Relaxed structures: P-3m1 PdTe2(0001) on P-3m1 La2O3(0001)

1 cell of PdTe2(0001) on 1 of La2O3(0001), with [2-1-10] along [11-20]; the film is strained by −3.2% and −3.2% in the plane and +4.5% along its normal. The learned potential PET-MAD placed the film on the substrate, for up to three pairs of terminations. DFT then relaxed up to 6 Å on each side of the interface, with the rest of the substrate held and the rest of the film rigid, and the same atoms of each slab alone.

The interface (6 La, 9 O, 3 Pd and 6 Te atoms), relaxed in r2SCAN+rVV10:
24
Lattice="3.9241 0 0 -1.9621 3.3984 0 0 0 46.08" pbc="T T F"
O -0.001 2.262 6.563
La 1.959 1.127 7.191
O 0.003 0.007 8.726
La -0.003 2.263 10.221
O 1.964 1.134 10.894
O 0 2.266 12.66
La 1.962 1.133 13.318
O 0 0 14.809
La 0 2.266 16.299
O 1.962 1.133 16.957
O 0 2.266 18.738
La 1.962 1.133 19.396
O 0 0.002 20.877
La 0.007 2.27 22.379
O 1.966 1.136 22.992
Te 0.036 2.278 25.929
Pd 0.036 0.012 27.36
Te 2.004 1.141 28.789
Te -0.01 2.307 31.287
Pd -0.011 0.042 32.735
Te 1.951 1.175 34.183
Te -0.012 2.305 36.712
Pd -0.011 0.039 38.134
Te 1.95 1.173 39.589

The strained slab of P-3m1 PdTe2(0001) alone (3 Pd and 6 Te atoms), relaxed in r2SCAN+rVV10:
9
Lattice="3.9241 0 0 -1.9621 3.3984 0 0 0 26.88" pbc="T T F"
Te 0.022 2.29 6.586
Pd 0.02 0.025 8.042
Te 1.981 1.157 9.466
Te 0.021 2.298 11.993
Pd 0.02 0.032 13.44
Te 1.982 1.165 14.889
Te 0.019 2.296 17.418
Pd 0.02 0.03 18.84
Te 1.981 1.163 20.294
